Relaxed structures: Pnma Mg2SiO4(101) on Fddd SrN6(001)

1 cell of Mg2SiO4(101) on 2 of SrN6(001), with [010] along [100]; the film is strained by +3.5% and +2.8% in the plane and −1.4% along its normal. The learned potential PET-MAD placed the film on the substrate, for up to three pairs of terminations. DFT then relaxed up to 6 Å on each side of the interface, with the rest of the substrate held and the rest of the film rigid, and the same atoms of each slab alone.

The interface (40 Mg, 84 N, 80 O, 20 Si and 14 Sr atoms), relaxed in r2SCAN+rVV10:
238
Lattice="6.1049 0 0 0 11.5673 0 0 0 56" pbc="T T F"
N 4.201 0.14 7.08
N 4.939 5.602 7.073
N 6.096 5.762 7.079
N 1.149 5.923 7.08
N 1.886 11.385 7.073
N 3.044 11.546 7.079
Sr 6.099 0.007 8.689
Sr 3.046 5.791 8.689
N 5.502 2.186 10.02
N 4.577 2.9 10.001
N 3.651 3.614 10.015
N 2.45 7.97 10.02
N 1.524 8.684 10.001
N 0.599 9.397 10.015
N 3.05 0.005 10.131
N 2.157 0.76 10.113
N 0.892 5.034 10.124
N 6.103 5.788 10.131
N 5.21 6.544 10.113
N 3.944 10.818 10.124
Sr 1.524 2.894 11.568
Sr 4.577 8.678 11.568
N 0 0 13.01
N 0.889 0.771 13.027
N 3.69 2.12 12.992
N 4.579 2.892 13.009
N 5.467 3.663 12.992
N 2.164 5.012 13.027
N 3.053 5.784 13.01
N 3.941 6.555 13.027
N 0.638 7.904 12.992
N 1.526 8.675 13.009
N 2.415 9.447 12.992
N 5.216 10.796 13.027
Sr 3.053 0 14.461
Sr 0 5.784 14.461
N 0 0 15.912
N 5.216 0.771 15.895
N 2.415 2.12 15.93
N 1.526 2.892 15.913
N 0.638 3.663 15.93
N 3.941 5.012 15.895
N 3.053 5.784 15.912
N 2.164 6.555 15.895
N 5.467 7.904 15.93
N 4.579 8.675 15.913
N 3.69 9.447 15.93
N 0.889 10.796 15.895
Sr 4.579 2.892 17.364
Sr 1.526 8.675 17.364
N 3.053 0 18.816
N 3.941 0.771 18.833
N 0.638 2.12 18.798
N 1.526 2.892 18.815
N 2.415 3.663 18.798
N 5.216 5.012 18.833
N 0 5.784 18.816
N 0.889 6.555 18.833
N 3.69 7.904 18.798
N 4.579 8.675 18.815
N 5.467 9.447 18.798
N 2.164 10.796 18.833
Sr 0 0 20.267
Sr 3.053 5.784 20.267
N 3.053 0 21.718
N 2.164 0.771 21.701
N 5.467 2.12 21.736
N 4.579 2.892 21.719
N 3.69 3.663 21.736
N 0.889 5.012 21.701
N 0 5.784 21.718
N 5.216 6.555 21.701
N 2.415 7.904 21.736
N 1.526 8.675 21.719
N 0.638 9.447 21.736
N 3.941 10.796 21.701
Sr 1.5 2.906 23.19
Sr 4.669 8.667 23.204
N 1.835 5.422 24.25
N 2.805 6.051 24.388
N 0.967 0.475 24.484
N 3.652 2.191 24.491
N 4.575 2.899 24.576
N 3.79 6.674 24.591
N 6.073 11.443 24.583
N 5.504 3.611 24.652
N 5.07 10.832 24.679
N 0.445 8.125 25.228
N 1.335 8.671 25.742
Sr 3.151 0.243 26.262
N 2.25 9.212 26.255
Sr 5.624 5.598 26.381
N 3.114 4.396 26.539
N 2.535 5.327 26.937
N 1.217 1.778 27.187
N 0.059 1.888 27.219
N 4.992 1.989 27.237
N 1.95 6.273 27.325
Mg 2.893 9.038 28.339
Mg 3.608 3.248 28.378
O 0.058 10.974 28.543
O 3.392 10.967 28.48
O 4.915 4.724 28.55
O 1.955 4.166 29.169
Si 4.835 10.543 29.324
Mg 1.589 0.342 29.413
O 4.576 8.908 29.372
Mg 1.815 6.145 29.608
O 1.711 8.191 29.555
O 3.086 2.015 29.878
O 0.517 1.962 30.076
Si 4.893 5.18 30.096
Si 1.76 2.977 30.267
O 0.085 6.066 30.523
O 3.596 6.121 30.469
O 1.746 10.646 30.918
O 4.783 11.174 30.859
Si 1.687 8.986 30.96
Mg 4.849 1.833 31.077
Mg 4.749 7.788 31.137
O 4.825 3.993 31.25
O 1.79 3.668 31.752
O 0.351 8.713 31.861
O 3 8.661 31.898
Mg 0.236 5.013 32.343
Mg 3.314 5.009 32.327
Mg 0.199 10.796 32.306
Mg 3.288 10.779 32.292
O 0.018 1.329 32.807
O 3.509 1.339 32.783
O 4.811 6.342 32.919
O 1.764 6.074 33.264
Mg 1.764 2.349 33.436
Mg 1.757 8.153 33.569
Si 4.81 0.986 33.728
O 1.75 10.413 33.686
O 4.808 10.893 33.736
O 0.437 4.065 34.198
O 3.077 4.064 34.197
Si 4.81 7.086 34.351
Si 1.757 4.994 34.527
O 0.025 8.015 34.682
O 3.491 8.017 34.681
O 1.759 1.189 35.141
O 4.809 1.671 35.194
Si 1.756 11.095 35.151
Mg 4.81 3.938 35.351
Mg 4.808 9.733 35.423
O 4.809 6.019 35.625
O 1.758 5.711 35.979
O 0.44 10.755 36.078
O 3.073 10.753 36.079
Mg 0.231 1.3 36.554
Mg 3.284 1.297 36.555
Mg 0.231 7.084 36.555
Mg 3.283 7.083 36.554
O 0.022 3.407 37.032
O 3.495 3.41 37.031
O 4.809 8.452 37.131
O 1.758 8.145 37.485
Mg 1.759 4.43 37.684
Mg 1.758 10.228 37.759
O 1.757 0.925 37.917
O 4.808 1.407 37.967
Si 4.81 3.068 37.959
O 0.437 6.147 38.429
O 3.077 6.146 38.429
Si 4.81 9.168 38.583
Si 1.757 7.076 38.758
O 0.025 10.097 38.913
O 3.491 10.099 38.912
Si 1.756 1.61 39.382
O 1.759 3.272 39.373
O 4.809 3.753 39.425
Mg 4.81 6.02 39.582
Mg 4.808 0.248 39.654
O 4.809 8.101 39.856
O 1.758 7.793 40.21
O 0.44 1.27 40.309
O 3.073 1.268 40.31
Mg 0.231 3.382 40.785
Mg 3.284 3.379 40.786
Mg 0.231 9.166 40.786
Mg 3.283 9.166 40.786
O 0.022 5.489 41.264
O 3.494 5.492 41.262
O 4.809 10.534 41.362
O 1.758 10.227 41.717
Mg 1.759 6.512 41.915
Mg 1.758 0.743 41.991
O 1.757 3.007 42.148
O 4.808 3.49 42.199
Si 4.81 5.15 42.191
O 0.437 8.229 42.66
O 3.077 8.228 42.66
Si 4.81 11.25 42.814
Si 1.757 9.158 42.99
O 0.025 0.612 43.145
O 3.491 0.614 43.144
Si 1.756 3.692 43.614
O 1.759 5.354 43.604
O 4.809 5.835 43.656
Mg 4.81 8.102 43.814
Mg 4.816 2.328 43.91
O 4.813 10.174 44.076
O 1.759 9.902 44.418
O 3.077 3.335 44.521
O 0.452 3.332 44.55
Mg 3.273 5.439 45.043
Mg 0.259 5.476 45.05
Mg 0.264 11.236 45.006
Mg 3.27 11.237 44.992
O 6.072 7.616 45.441
O 3.435 7.571 45.478
O 4.819 0.973 45.631
O 1.766 0.699 46.027
Mg 1.813 2.833 46.25
Mg 1.721 8.484 46.212
O 1.776 5.001 46.433
O 4.831 5.634 46.421
Si 4.761 7.29 46.381
O 3.103 10.208 46.822
O 0.529 10.165 46.862
Si 4.755 1.672 47.108
Si 1.819 11.127 47.25
O 3.551 2.711 47.311
O 6.1 2.631 47.474
Mg 4.843 10.143 47.667
O 4.819 8.095 47.804
Mg 4.764 4.345 47.938
O 1.61 7.266 47.872
Si 1.853 5.617 47.983
O 4.946 0.5 48.262
O 1.816 0.127 48.731
O 3.204 5.222 48.729
O 0.405 5.207 48.767
Mg 6.045 7.062 48.821
Mg 0.475 1.384 48.886

The strained slab of Pnma Mg2SiO4(101) alone (40 Mg, 80 O and 20 Si atoms), relaxed in r2SCAN+rVV10:
140
Lattice="6.1049 0 0 0 11.5673 0 0 0 33.6" pbc="T T F"
Mg 3.602 3.302 6.58
O 4.936 4.57 6.723
Mg 3.049 9.206 6.658
O 0.226 11.025 6.723
O 3.534 11.055 6.696
O 1.964 4.185 7.194
Mg 1.774 0.343 7.535
Si 4.979 10.635 7.478
O 4.723 8.988 7.592
O 1.837 8.157 7.673
Mg 1.859 6.109 7.806
O 3.118 2.056 7.989
O 0.563 1.975 8.148
Si 4.942 5.124 8.215
Si 1.769 3.013 8.351
O 0.119 6.045 8.642
O 3.65 6.083 8.602
O 1.851 10.615 9.044
O 4.905 11.245 9.03
Si 1.775 8.958 9.099
Mg 4.932 1.85 9.22
Mg 4.84 7.767 9.259
O 4.889 3.986 9.434
O 1.835 3.716 9.825
O 3.086 8.633 10.034
O 0.443 8.687 9.992
Mg 0.291 10.81 10.43
Mg 3.384 10.772 10.417
Mg 0.286 5.022 10.48
Mg 3.387 5.018 10.461
O 0.098 1.35 10.944
O 3.579 1.357 10.912
O 4.881 6.355 11.047
O 1.832 6.082 11.39
Mg 1.836 2.361 11.563
Mg 1.831 8.158 11.702
O 1.828 10.422 11.812
Si 4.882 0.997 11.855
O 4.88 10.904 11.863
O 0.509 4.077 12.325
O 3.149 4.075 12.325
Si 4.882 7.098 12.478
Si 1.829 5.005 12.654
O 0.097 8.027 12.809
O 3.563 8.029 12.808
O 1.831 1.201 13.268
O 4.881 1.682 13.32
Si 1.829 11.107 13.278
Mg 4.882 3.949 13.478
Mg 4.88 9.745 13.55
O 4.881 6.031 13.752
O 1.83 5.723 14.106
O 0.512 10.766 14.205
O 3.145 10.764 14.206
Mg 0.303 1.311 14.681
Mg 3.356 1.308 14.682
Mg 0.303 7.095 14.682
Mg 3.355 7.095 14.681
O 0.094 3.419 15.159
O 3.567 3.421 15.158
O 4.881 8.463 15.258
O 1.83 8.156 15.612
Mg 1.831 4.441 15.811
Mg 1.83 10.239 15.886
O 1.829 0.936 16.044
O 4.88 1.419 16.094
Si 4.882 3.079 16.086
O 0.509 6.159 16.556
O 3.149 6.157 16.556
Si 4.882 9.18 16.71
Si 1.829 7.087 16.885
O 0.097 10.109 17.04
O 3.563 10.111 17.039
Si 1.829 1.622 17.509
O 1.831 3.283 17.5
O 4.881 3.764 17.552
Mg 4.882 6.031 17.709
Mg 4.88 0.26 17.781
O 4.881 8.113 17.983
O 1.83 7.805 18.337
O 0.512 1.281 18.436
O 3.145 1.279 18.437
Mg 0.303 3.393 18.912
Mg 3.356 3.39 18.913
Mg 0.303 9.177 18.913
Mg 3.355 9.177 18.913
O 0.094 5.501 19.391
O 3.567 5.503 19.389
O 4.881 10.545 19.489
O 1.83 10.238 19.843
Mg 1.831 6.523 20.042
Mg 1.83 0.754 20.117
O 1.829 3.018 20.275
O 4.88 3.501 20.326
Si 4.882 5.161 20.318
O 0.509 8.241 20.787
O 3.149 8.24 20.787
Si 4.882 11.262 20.941
Si 1.829 9.169 21.116
O 0.097 0.623 21.271
O 3.563 0.625 21.271
Si 1.829 3.704 21.741
O 1.831 5.365 21.731
O 4.881 5.846 21.783
Mg 4.882 8.113 21.941
Mg 4.888 2.34 22.037
O 4.885 10.185 22.203
O 1.831 9.913 22.544
O 3.149 3.347 22.648
O 0.524 3.344 22.677
Mg 0.336 11.248 23.133
Mg 3.342 11.249 23.119
Mg 0.331 5.488 23.177
Mg 3.345 5.45 23.17
O 0.039 7.627 23.568
O 3.507 7.582 23.605
O 4.891 0.985 23.758
O 1.838 0.711 24.154
Mg 1.793 8.495 24.339
Mg 1.885 2.845 24.377
O 4.903 5.645 24.548
Si 4.833 7.301 24.508
O 1.847 5.013 24.56
O 3.175 10.219 24.949
O 0.601 10.176 24.989
Si 4.827 1.683 25.235
O 3.623 2.723 25.438
Si 1.891 11.139 25.377
O 0.067 2.642 25.601
Mg 4.915 10.155 25.794
O 4.891 8.106 25.931
O 1.682 7.278 25.999
Mg 4.837 4.356 26.064
Si 1.925 5.628 26.11
O 5.018 0.512 26.389
O 1.888 0.138 26.858
O 0.477 5.218 26.894
O 3.276 5.233 26.855
Mg 0.012 7.074 26.948
Mg 0.547 1.396 27.013

The interface (40 Mg, 84 N, 80 O, 20 Si and 14 Sr atoms), relaxed in r2SCAN+rVV10:
238
Lattice="6.1049 0 0 0 11.5673 0 0 0 56" pbc="T T F"
N 2.063 3.95 7.24
N 5.115 9.733 7.24
N 0.957 1.886 7.275
N 1.51 2.918 7.266
N 4.009 7.67 7.275
N 4.562 8.702 7.266
Sr 6.098 0.013 8.693
Sr 3.046 5.797 8.693
N 2.15 0.743 10.102
N 5.458 2.128 10.144
N 4.575 2.893 10.112
N 3.69 3.658 10.113
N 0.901 5.036 10.101
N 6.104 5.781 10.121
N 5.202 6.527 10.102
N 2.406 7.911 10.144
N 1.522 8.677 10.112
N 0.637 9.442 10.113
N 3.953 10.819 10.101
N 3.051 11.564 10.121
Sr 1.526 2.892 11.586
Sr 4.579 8.676 11.586
N 0 0 13.039
N 3.69 2.12 13.021
N 4.579 2.892 13.038
N 5.467 3.663 13.021
N 3.053 5.784 13.039
N 0.638 7.904 13.021
N 1.526 8.675 13.038
N 2.415 9.447 13.021
N 0.889 0.771 13.056
N 2.164 5.012 13.056
N 3.941 6.555 13.056
N 5.216 10.796 13.056
Sr 3.053 0 14.49
Sr 0 5.784 14.49
N 0 0 15.94
N 5.216 0.771 15.924
N 1.526 2.892 15.942
N 3.941 5.012 15.924
N 3.053 5.784 15.94
N 2.164 6.555 15.924
N 4.579 8.675 15.942
N 0.889 10.796 15.924
N 2.415 2.12 15.959
N 0.638 3.663 15.959
N 5.467 7.904 15.959
N 3.69 9.447 15.959
Sr 4.579 2.892 17.392
Sr 1.526 8.675 17.392
N 3.053 0 18.845
N 0.638 2.12 18.826
N 1.526 2.892 18.843
N 2.415 3.663 18.826
N 0 5.784 18.845
N 3.69 7.904 18.826
N 4.579 8.675 18.843
N 5.467 9.447 18.826
N 3.941 0.771 18.861
N 5.216 5.012 18.861
N 0.889 6.555 18.861
N 2.164 10.796 18.861
Sr 0 0 20.295
Sr 3.053 5.784 20.295
N 3.053 0 21.746
N 2.164 0.771 21.729
N 4.579 2.892 21.747
N 0.889 5.012 21.729
N 0 5.784 21.746
N 5.216 6.555 21.729
N 1.526 8.675 21.747
N 3.941 10.796 21.729
N 5.467 2.12 21.764
N 3.69 3.663 21.764
N 2.415 7.904 21.764
N 0.638 9.447 21.764
Sr 1.569 2.859 23.14
Sr 4.585 8.615 23.333
N 3.802 2.175 24.384
N 4.684 2.938 24.454
N 5.571 3.702 24.511
N 0.733 7.834 24.543
N 5.484 10.785 24.634
N 0.287 11.529 24.636
N 1.187 0.709 24.652
N 1.569 8.639 24.693
N 2.424 9.444 24.823
N 3.857 6.36 24.914
N 3.15 5.586 25.408
N 2.451 4.763 25.916
Sr 3.539 0.173 26.095
Sr 6.002 5.146 26.707
N 4.2 8.64 26.956
N 0.784 2.356 27.132
N 4.556 2.602 27.145
N 5.723 2.457 27.152
N 5.213 8.119 27.224
N 0.12 7.566 27.429
Mg 2.918 3.883 27.973
O 5.502 0.105 28.321
O 4.249 5.247 28.411
Mg 2.767 9.35 28.359
O 2.844 11.388 28.368
O 1.232 4.858 28.807
Mg 1.046 0.946 29.133
Si 4.294 11.221 29.276
Mg 1.131 6.867 29.443
O 1.294 8.877 29.459
O 2.537 2.796 29.624
O 4.245 9.617 29.558
O 6.074 2.63 29.883
Si 4.241 5.801 29.921
Si 1.179 3.683 30.015
O 2.944 6.748 30.273
O 5.526 6.726 30.344
O 4.227 0.421 30.728
Si 1.2 9.701 30.838
O 1.178 11.361 30.752
Mg 4.285 2.571 30.879
O 4.232 4.677 31.143
Mg 4.269 8.434 31.129
O 1.212 4.422 31.481
O 2.507 9.419 31.797
O 5.996 9.386 31.767
Mg 2.725 11.522 32.146
Mg 2.719 5.715 32.159
Mg 5.755 5.701 32.167
Mg 5.756 11.53 32.152
O 2.93 2.071 32.627
O 5.555 2.065 32.658
O 4.234 7.067 32.758
O 1.185 6.79 33.095
Mg 1.191 3.064 33.262
Mg 1.19 8.882 33.411
O 1.182 11.153 33.528
O 4.234 0.054 33.577
Si 4.236 1.715 33.569
O 2.503 4.793 34.038
O 5.968 4.794 34.038
Si 4.236 7.815 34.192
Si 1.183 5.723 34.368
O 2.917 8.746 34.522
O 5.556 8.744 34.523
Si 1.183 0.257 34.992
O 1.185 1.918 34.982
O 4.235 2.4 35.034
Mg 4.236 4.667 35.192
Mg 4.234 10.462 35.264
O 4.235 6.748 35.466
O 1.184 6.44 35.819
O 2.499 11.482 35.92
O 5.971 11.484 35.919
Mg 2.71 2.026 36.395
Mg 5.762 2.028 36.395
Mg 2.709 7.812 36.395
Mg 5.762 7.812 36.396
O 2.921 4.139 36.872
O 5.553 4.136 36.873
O 4.235 9.181 36.971
O 1.184 8.873 37.326
Mg 1.185 5.159 37.525
Mg 1.184 10.957 37.6
O 1.183 1.654 37.758
O 4.234 2.136 37.808
Si 4.236 3.797 37.8
O 2.503 6.875 38.27
O 5.968 6.876 38.27
Si 4.236 9.897 38.423
Si 1.183 7.805 38.599
O 2.917 10.828 38.753
O 5.556 10.826 38.754
Si 1.183 2.339 39.223
O 1.185 4 39.213
O 4.235 4.482 39.266
Mg 4.236 6.749 39.423
Mg 4.234 0.977 39.495
O 4.235 8.83 39.697
O 5.971 1.998 40.15
O 1.184 8.522 40.051
O 2.499 1.996 40.151
Mg 2.71 4.108 40.627
Mg 5.762 4.111 40.626
Mg 2.709 9.895 40.626
Mg 5.762 9.895 40.627
O 2.921 6.221 41.103
O 5.553 6.218 41.104
O 4.235 11.263 41.203
O 1.184 10.956 41.557
Mg 1.184 1.472 41.831
Mg 1.185 7.241 41.756
O 1.183 3.736 41.989
O 4.234 4.218 42.039
Si 4.236 5.879 42.031
O 2.503 8.957 42.501
O 5.968 8.958 42.501
Si 4.236 0.412 42.655
Si 1.183 9.887 42.83
O 2.917 1.343 42.984
O 5.556 1.341 42.985
O 1.185 6.082 43.445
Si 1.183 4.421 43.454
O 4.235 6.564 43.497
Mg 4.236 8.831 43.654
Mg 4.241 3.057 43.751
O 4.239 10.903 43.917
O 1.185 10.631 44.258
O 2.503 4.064 44.362
O 5.983 4.061 44.391
Mg 2.696 0.399 44.832
Mg 5.795 0.398 44.847
Mg 2.699 6.168 44.883
Mg 5.79 6.205 44.891
O 2.861 8.299 45.319
O 5.498 8.345 45.282
O 4.245 1.702 45.472
O 1.192 1.428 45.867
Mg 1.239 3.562 46.09
Mg 1.147 9.213 46.053
Si 4.187 8.018 46.222
O 1.202 5.73 46.274
O 4.257 6.363 46.262
O 2.528 10.937 46.663
O 6.06 10.894 46.703
Si 4.181 2.401 46.949
Si 1.245 0.289 47.09
O 2.977 3.44 47.151
O 5.526 3.36 47.314
Mg 4.269 10.872 47.508
O 4.245 8.824 47.645
O 1.036 7.995 47.713
Mg 4.19 5.074 47.778
Si 1.278 6.345 47.824
O 4.372 1.229 48.103
O 1.242 0.856 48.572
O 5.936 5.936 48.608
O 2.63 5.951 48.569
Mg 6.006 2.113 48.726
Mg 5.471 7.791 48.662
